Relaxed structures from a DFT study of these cases:
- O in place of one N atom in the top plane of the N-terminated ε-TaN(10-11) surface
- O in place of one N atom 0.8 Å below the N-terminated ε-TaN(10-11) surface
- O in place of one N atom 2.4 Å below the N-terminated ε-TaN(10-11) surface
- O in place of one N atom 4.8 Å below the N-terminated ε-TaN(10-11) surface

They can include metastable forms, forms that only their symmetry keeps from distorting, and reference structures, such as a clean host or a free molecule. Many lattices were held, and may come from another functional. Learned potentials proposed many of the starting structures, and made any amorphous part.

A slab (44 N, 1 O and 45 Ta atoms), relaxed in rev-vdW-DF2 with the first 33 atoms held:
90
Lattice="9.488 0 0 -3.4012 8.8574 0 0 0 25.2" pbc="T T F"
N 0.359 2.33 5.5
N 5.551 5.282 5.5
N 1.255 8.235 5.5
Ta 6.535 0.306 6.053
Ta 2.239 3.258 6.053
Ta -2.057 6.211 6.053
Ta 0.359 0.523 6.462
N 7.238 2.316 6.462
Ta 5.551 3.475 6.462
N 2.942 5.268 6.462
Ta 1.254 6.428 6.462
N -1.355 8.221 6.462
Ta 3.671 0.74 6.87
Ta -0.625 3.692 6.87
Ta 4.566 6.645 6.87
N 3.864 2.828 7.423
N -0.433 5.78 7.423
N 4.759 8.732 7.423
N 5.551 0.68 7.949
N 1.254 3.633 7.949
N 6.446 6.585 7.949
Ta 7.431 1.608 8.502
Ta 3.134 4.561 8.502
Ta -1.162 7.513 8.502
N 2.942 0.666 8.91
Ta 1.254 1.825 8.91
N -1.355 3.619 8.91
Ta 6.446 4.778 8.91
N 3.837 6.571 8.91
Ta 2.15 7.73 8.91
Ta 4.566 2.043 9.318
Ta 0.27 4.995 9.318
Ta 5.462 7.948 9.318
N -0.428 1.179 9.879
N 4.762 4.132 9.877
N 0.466 7.084 9.878
N 6.446 1.981 10.405
N 2.148 4.931 10.406
N -2.147 7.885 10.405
Ta 4.028 5.867 10.95
Ta 8.328 2.916 10.953
Ta -0.266 8.82 10.951
Ta 6.45 0.176 11.36
N 3.838 1.973 11.366
Ta 2.151 3.127 11.363
N -0.458 4.923 11.371
Ta -2.143 6.08 11.359
N 4.733 7.876 11.365
Ta 0.274 0.395 11.777
Ta 5.464 3.349 11.774
Ta 1.165 6.301 11.778
N 0.466 2.488 12.327
N 5.657 5.441 12.318
N 1.362 8.393 12.321
N 2.156 0.338 12.851
N 7.347 3.293 12.852
N 3.047 6.238 12.85
Ta 4.036 1.267 13.417
Ta -0.265 4.218 13.427
Ta 4.925 7.166 13.413
N 9.034 0.31 13.816
Ta 7.358 1.479 13.805
N 4.738 3.267 13.81
Ta 3.055 4.426 13.81
N 0.44 6.217 13.821
Ta -1.239 7.384 13.811
Ta 1.165 1.692 14.232
Ta 6.351 4.653 14.224
Ta 2.055 7.607 14.225
N 5.665 0.844 14.754
N 1.361 3.788 14.763
N 6.553 6.75 14.758
N 3.049 1.59 15.297
N -1.266 4.56 15.315
N 3.922 7.504 15.284
Ta 4.949 2.64 15.889
Ta 0.654 5.597 15.907
Ta 5.79 8.541 15.873
Ta 8.199 2.703 16.24
Ta 3.899 5.667 16.235
Ta -0.41 8.614 16.219
N 0.45 1.644 16.304
N 5.638 4.615 16.295
N 1.318 7.599 16.275
Ta -2.242 6.014 16.538
Ta 6.383 0.143 16.556
Ta 2.085 3.089 16.563
N 6.535 2.043 17.116
N 2.24 4.994 17.12
O -2.091 7.967 17.128

A slab (44 N, 1 O and 45 Ta atoms), relaxed in rev-vdW-DF2 with the first 33 atoms held:
90
Lattice="9.488 0 0 -3.4012 8.8574 0 0 0 25.2" pbc="T T F"
N 0.359 2.33 5.5
N 5.551 5.282 5.5
N 1.255 8.235 5.5
Ta 6.535 0.306 6.053
Ta 2.239 3.258 6.053
Ta -2.057 6.211 6.053
Ta 0.359 0.523 6.462
N 7.238 2.316 6.462
Ta 5.551 3.475 6.462
N 2.942 5.268 6.462
Ta 1.254 6.428 6.462
N -1.355 8.221 6.462
Ta 3.671 0.74 6.87
Ta -0.625 3.692 6.87
Ta 4.566 6.645 6.87
N 3.864 2.828 7.423
N -0.433 5.78 7.423
N 4.759 8.732 7.423
N 5.551 0.68 7.949
N 1.254 3.633 7.949
N 6.446 6.585 7.949
Ta 7.431 1.608 8.502
Ta 3.134 4.561 8.502
Ta -1.162 7.513 8.502
N 2.942 0.666 8.91
Ta 1.254 1.825 8.91
N -1.355 3.619 8.91
Ta 6.446 4.778 8.91
N 3.837 6.571 8.91
Ta 2.15 7.73 8.91
Ta 4.566 2.043 9.318
Ta 0.27 4.995 9.318
Ta 5.462 7.948 9.318
N -0.429 1.179 9.879
N 4.763 4.132 9.878
N 0.467 7.083 9.878
N 6.445 1.981 10.405
N 2.149 4.934 10.406
N -2.147 7.885 10.406
Ta -0.267 8.819 10.95
Ta 8.328 2.916 10.95
Ta 4.031 5.868 10.952
Ta 6.451 0.175 11.36
N 3.836 1.972 11.363
Ta 2.151 3.129 11.36
N -0.458 4.924 11.369
Ta -2.142 6.081 11.363
N 4.735 7.875 11.369
Ta 0.273 0.395 11.777
Ta 5.463 3.348 11.774
Ta 1.167 6.301 11.778
N 0.465 2.489 12.323
N 5.66 5.44 12.325
N 1.362 8.394 12.32
N 7.346 3.29 12.85
N 2.154 0.334 12.85
N 3.051 6.243 12.851
Ta 4.032 1.269 13.407
Ta -0.267 4.218 13.424
Ta 4.929 7.169 13.426
N 9.038 0.308 13.818
Ta 7.357 1.475 13.802
N 4.739 3.269 13.81
Ta 3.059 4.433 13.808
N 0.438 6.221 13.817
Ta -1.247 7.38 13.816
Ta 1.164 1.699 14.225
Ta 6.365 4.645 14.213
Ta 2.056 7.605 14.228
N 5.659 0.839 14.748
N 1.361 3.796 14.759
N 6.546 6.732 14.782
N 3.039 1.61 15.282
N -1.272 4.543 15.312
N 3.925 7.511 15.307
Ta 4.927 2.602 15.874
Ta 0.635 5.601 15.895
Ta 5.848 8.545 15.901
Ta 8.2 2.694 16.226
Ta 3.865 5.67 16.223
Ta -0.386 8.637 16.229
N 0.454 1.664 16.288
O 5.624 4.63 16.276
N 1.336 7.585 16.283
Ta 6.37 0.153 16.558
Ta 2.084 3.092 16.554
Ta -2.156 6.084 16.58
N 6.517 2.081 17.1
N 2.232 5.011 17.105
N -2.033 7.957 17.133

A slab (44 N, 1 O and 45 Ta atoms), relaxed in rev-vdW-DF2 with the first 33 atoms held:
90
Lattice="9.488 0 0 -3.4012 8.8574 0 0 0 25.2" pbc="T T F"
N 0.359 2.33 5.5
N 5.551 5.282 5.5
N 1.255 8.235 5.5
Ta 6.535 0.306 6.053
Ta 2.239 3.258 6.053
Ta -2.057 6.211 6.053
Ta 0.359 0.523 6.462
N 7.238 2.316 6.462
Ta 5.551 3.475 6.462
N 2.942 5.268 6.462
Ta 1.254 6.428 6.462
N -1.355 8.221 6.462
Ta 3.671 0.74 6.87
Ta -0.625 3.692 6.87
Ta 4.566 6.645 6.87
N 3.864 2.828 7.423
N -0.433 5.78 7.423
N 4.759 8.732 7.423
N 5.551 0.68 7.949
N 1.254 3.633 7.949
N 6.446 6.585 7.949
Ta 7.431 1.608 8.502
Ta 3.134 4.561 8.502
Ta -1.162 7.513 8.502
N 2.942 0.666 8.91
Ta 1.254 1.825 8.91
N -1.355 3.619 8.91
Ta 6.446 4.778 8.91
N 3.837 6.571 8.91
Ta 2.15 7.73 8.91
Ta 4.566 2.043 9.318
Ta 0.27 4.995 9.318
Ta 5.462 7.948 9.318
N -0.428 1.179 9.88
N 4.761 4.133 9.875
N 0.468 7.081 9.879
N 6.448 1.98 10.4
N 2.149 4.934 10.406
N -2.149 7.884 10.406
Ta -0.266 8.814 10.948
Ta 8.332 2.92 10.951
Ta 4.028 5.871 10.954
Ta 6.452 0.175 11.356
N 3.839 1.966 11.362
Ta 2.155 3.131 11.363
N -0.46 4.93 11.375
Ta -2.149 6.08 11.361
N 4.733 7.877 11.377
Ta 0.271 0.395 11.778
Ta 5.465 3.346 11.761
Ta 1.17 6.3 11.782
N 0.468 2.494 12.328
N 5.652 5.438 12.318
N 1.374 8.383 12.323
N 2.154 0.328 12.845
N 7.354 3.301 12.842
N 3.053 6.235 12.863
Ta 4.037 1.246 13.399
Ta -0.272 4.229 13.439
Ta 4.931 7.15 13.448
N 9.037 0.317 13.81
Ta 7.358 1.487 13.795
N 4.736 3.241 13.76
Ta 3.062 4.417 13.789
N 0.434 6.233 13.823
Ta -1.254 7.383 13.82
Ta 1.172 1.708 14.225
Ta 6.345 4.641 14.217
Ta 2.073 7.59 14.251
N 5.672 0.818 14.733
N 1.37 3.81 14.753
N 6.528 6.729 14.805
N 3.06 1.599 15.303
N -1.279 4.602 15.347
N 3.967 7.464 15.406
Ta 4.928 2.642 15.804
Ta 0.688 5.63 15.901
Ta 5.841 8.624 15.871
Ta 8.164 2.726 16.21
Ta -0.451 8.59 16.222
N 0.446 1.718 16.264
Ta 4.03 5.543 16.338
N 1.324 7.621 16.301
Ta 6.374 0.187 16.542
Ta 2.122 3.122 16.527
Ta -2.298 6.044 16.634
N 6.463 2.127 17.077
N 2.294 5.025 17.108
N -2.121 7.98 17.113
O 5.505 5.785 17.619

A slab (44 N, 1 O and 45 Ta atoms), relaxed in rev-vdW-DF2 with the first 33 atoms held:
90
Lattice="9.488 0 0 -3.4012 8.8574 0 0 0 25.2" pbc="T T F"
N 0.359 2.33 5.5
N 5.551 5.282 5.5
N 1.255 8.235 5.5
Ta 6.535 0.306 6.053
Ta 2.239 3.258 6.053
Ta -2.057 6.211 6.053
Ta 0.359 0.523 6.462
N 7.238 2.316 6.462
Ta 5.551 3.475 6.462
N 2.942 5.268 6.462
Ta 1.254 6.428 6.462
N -1.355 8.221 6.462
Ta 3.671 0.74 6.87
Ta -0.625 3.692 6.87
Ta 4.566 6.645 6.87
N 3.864 2.828 7.423
N -0.433 5.78 7.423
N 4.759 8.732 7.423
N 5.551 0.68 7.949
N 1.254 3.633 7.949
N 6.446 6.585 7.949
Ta 7.431 1.608 8.502
Ta 3.134 4.561 8.502
Ta -1.162 7.513 8.502
N 2.942 0.666 8.91
Ta 1.254 1.825 8.91
N -1.355 3.619 8.91
Ta 6.446 4.778 8.91
N 3.837 6.571 8.91
Ta 2.15 7.73 8.91
Ta 4.566 2.043 9.318
Ta 0.27 4.995 9.318
Ta 5.462 7.948 9.318
N -0.428 1.178 9.88
N 4.763 4.132 9.877
N 0.467 7.084 9.878
N 6.446 1.982 10.406
N 2.149 4.933 10.406
N -2.148 7.885 10.408
Ta 4.031 5.865 10.949
Ta 8.328 2.914 10.952
Ta -0.263 8.821 10.95
Ta 6.451 0.178 11.362
N 3.838 1.974 11.367
Ta 2.152 3.128 11.362
N -0.459 4.925 11.367
Ta -2.142 6.082 11.364
N 4.732 7.876 11.368
Ta 0.274 0.395 11.781
Ta 5.464 3.351 11.773
Ta 1.168 6.305 11.775
N 0.466 2.486 12.326
N 5.658 5.444 12.329
N 1.364 8.396 12.324
N 3.045 6.243 12.847
N 2.164 0.336 12.854
N 7.346 3.285 12.852
Ta 4.036 1.27 13.42
Ta -0.266 4.222 13.42
Ta 4.897 7.174 13.401
N 9.044 0.296 13.833
Ta 7.358 1.473 13.813
N 4.736 3.268 13.812
Ta 3.052 4.432 13.808
N 0.443 6.228 13.813
Ta -1.224 7.389 13.8
Ta 1.162 1.7 14.232
Ta 6.35 4.625 14.221
Ta 2.061 7.609 14.232
O 6.561 6.741 14.745
N 5.659 0.846 14.761
N 1.357 3.797 14.762
N 3.037 1.607 15.295
N -1.269 4.575 15.282
N 3.955 7.508 15.299
Ta 4.941 2.65 15.894
Ta 0.644 5.595 15.904
Ta 5.813 8.592 15.93
Ta 8.17 2.729 16.242
Ta 3.876 5.661 16.236
Ta -0.41 8.614 16.216
N 0.424 1.687 16.302
N 5.633 4.657 16.266
N 1.331 7.586 16.284
Ta 6.385 0.15 16.562
Ta 2.081 3.093 16.564
Ta -2.185 6.027 16.603
N 6.512 2.055 17.12
N 2.221 4.991 17.124
N -2.077 7.931 17.098

A slab (44 N, 1 O and 45 Ta atoms), relaxed in rev-vdW-DF2 with the first 33 atoms held:
90
Lattice="9.488 0 0 -3.4012 8.8574 0 0 0 25.2" pbc="T T F"
N 0.359 2.33 5.5
N 5.551 5.282 5.5
N 1.255 8.235 5.5
Ta 6.535 0.306 6.053
Ta 2.239 3.258 6.053
Ta -2.057 6.211 6.053
Ta 0.359 0.523 6.462
N 7.238 2.316 6.462
Ta 5.551 3.475 6.462
N 2.942 5.268 6.462
Ta 1.254 6.428 6.462
N -1.355 8.221 6.462
Ta 3.671 0.74 6.87
Ta -0.625 3.692 6.87
Ta 4.566 6.645 6.87
N 3.864 2.828 7.423
N -0.433 5.78 7.423
N 4.759 8.732 7.423
N 5.551 0.68 7.949
N 1.254 3.633 7.949
N 6.446 6.585 7.949
Ta 7.431 1.608 8.502
Ta 3.134 4.561 8.502
Ta -1.162 7.513 8.502
N 2.942 0.666 8.91
Ta 1.254 1.825 8.91
N -1.355 3.619 8.91
Ta 6.446 4.778 8.91
N 3.837 6.571 8.91
Ta 2.15 7.73 8.91
Ta 4.566 2.043 9.318
Ta 0.27 4.995 9.318
Ta 5.462 7.948 9.318
N -0.427 1.181 9.875
N 4.761 4.127 9.875
N 0.466 7.084 9.876
N 6.449 1.98 10.405
N 2.146 4.936 10.408
N -2.145 7.882 10.406
Ta 4.027 5.863 10.942
Ta 8.333 2.918 10.952
Ta -0.263 8.819 10.958
Ta 6.456 0.174 11.356
N 3.843 1.971 11.372
Ta 2.163 3.133 11.366
N -0.467 4.93 11.369
Ta -2.161 6.081 11.379
N 4.74 7.879 11.35
Ta 0.285 0.398 11.77
Ta 5.467 3.349 11.777
Ta 1.155 6.306 11.778
N 0.476 2.496 12.323
N 5.63 5.415 12.296
N 1.368 8.397 12.318
N 7.353 3.284 12.846
N 3.041 6.249 12.841
N 2.166 0.313 12.868
Ta 4.046 1.271 13.427
Ta -0.27 4.23 13.426
Ta 4.95 7.169 13.378
N 9.063 0.309 13.792
Ta 7.369 1.481 13.808
N 4.755 3.282 13.832
Ta 3.077 4.451 13.812
N 0.395 6.261 13.811
Ta -1.343 7.368 13.858
Ta 1.176 1.706 14.229
Ta 6.379 4.679 14.219
Ta 2.061 7.625 14.215
N 5.662 0.842 14.773
N 1.386 3.817 14.751
N 4.013 7.545 15.215
N 3.07 1.619 15.306
N -1.228 4.571 15.312
Ta 5.937 8.517 15.834
Ta 5.008 2.641 15.896
Ta 0.7 5.598 15.881
Ta 8.201 2.689 16.217
N 1.3 7.587 16.217
Ta -0.43 8.607 16.192
N 0.477 1.689 16.289
N 5.689 4.694 16.286
Ta 3.961 5.785 16.336
Ta 2.13 3.118 16.556
Ta -2.172 6.025 16.609
Ta 3.052 8.842 16.643
N 6.586 1.959 17.119
N 2.244 5.003 17.114
N -2.047 7.91 17.157
O 3.806 7.415 17.702

A slab (44 N, 1 O and 45 Ta atoms), relaxed in rev-vdW-DF2 with the first 33 atoms held:
90
Lattice="9.488 0 0 -3.4012 8.8574 0 0 0 25.2" pbc="T T F"
N 0.359 2.33 5.5
N 5.551 5.282 5.5
N 1.255 8.235 5.5
Ta 6.535 0.306 6.053
Ta 2.239 3.258 6.053
Ta -2.057 6.211 6.053
Ta 0.359 0.523 6.462
N 7.238 2.316 6.462
Ta 5.551 3.475 6.462
N 2.942 5.268 6.462
Ta 1.254 6.428 6.462
N -1.355 8.221 6.462
Ta 3.671 0.74 6.87
Ta -0.625 3.692 6.87
Ta 4.566 6.645 6.87
N 3.864 2.828 7.423
N -0.433 5.78 7.423
N 4.759 8.732 7.423
N 5.551 0.68 7.949
N 1.254 3.633 7.949
N 6.446 6.585 7.949
Ta 7.431 1.608 8.502
Ta 3.134 4.561 8.502
Ta -1.162 7.513 8.502
N 2.942 0.666 8.91
Ta 1.254 1.825 8.91
N -1.355 3.619 8.91
Ta 6.446 4.778 8.91
N 3.837 6.571 8.91
Ta 2.15 7.73 8.91
Ta 4.566 2.043 9.318
Ta 0.27 4.995 9.318
Ta 5.462 7.948 9.318
N -0.429 1.182 9.886
N 4.764 4.132 9.879
N 0.466 7.083 9.88
N 6.441 1.982 10.404
N 2.155 4.931 10.406
N -2.148 7.881 10.408
Ta 8.3 2.921 10.933
Ta 4.033 5.868 10.952
Ta -0.268 8.822 10.953
Ta 6.448 0.177 11.364
N 3.839 1.981 11.365
Ta 2.173 3.137 11.353
N -0.45 4.909 11.377
Ta -2.137 6.076 11.365
N 4.732 7.873 11.366
Ta 0.266 0.365 11.77
Ta 5.467 3.353 11.779
Ta 1.167 6.304 11.781
O 0.472 2.495 12.324
N 5.659 5.444 12.324
N 1.358 8.399 12.324
N 2.14 0.356 12.848
N 7.363 3.287 12.851
N 3.047 6.245 12.854
Ta 4.027 1.274 13.424
Ta -0.28 4.253 13.45
Ta 4.923 7.177 13.423
N 9.036 0.332 13.805
Ta 7.343 1.478 13.815
N 4.738 3.272 13.816
Ta 3.053 4.431 13.808
N 0.436 6.23 13.822
Ta -1.246 7.393 13.81
Ta 6.353 4.657 14.232
Ta 2.054 7.611 14.233
Ta 1.167 1.692 14.27
N 5.648 0.844 14.765
N 1.354 3.794 14.761
N 6.548 6.751 14.76
N 3.036 1.606 15.302
N -1.261 4.566 15.306
N 3.929 7.514 15.294
Ta 4.942 2.648 15.902
Ta 0.648 5.603 15.907
Ta 5.836 8.551 15.899
Ta 8.178 2.711 16.236
Ta 3.886 5.669 16.232
Ta -0.418 8.617 16.238
N 0.435 1.683 16.3
N 5.624 4.634 16.287
N 1.325 7.59 16.29
Ta 6.375 0.143 16.564
Ta 2.086 3.102 16.566
Ta -2.222 6.051 16.564
N 6.523 2.045 17.123
N 2.229 5.003 17.122
N -2.076 7.951 17.124
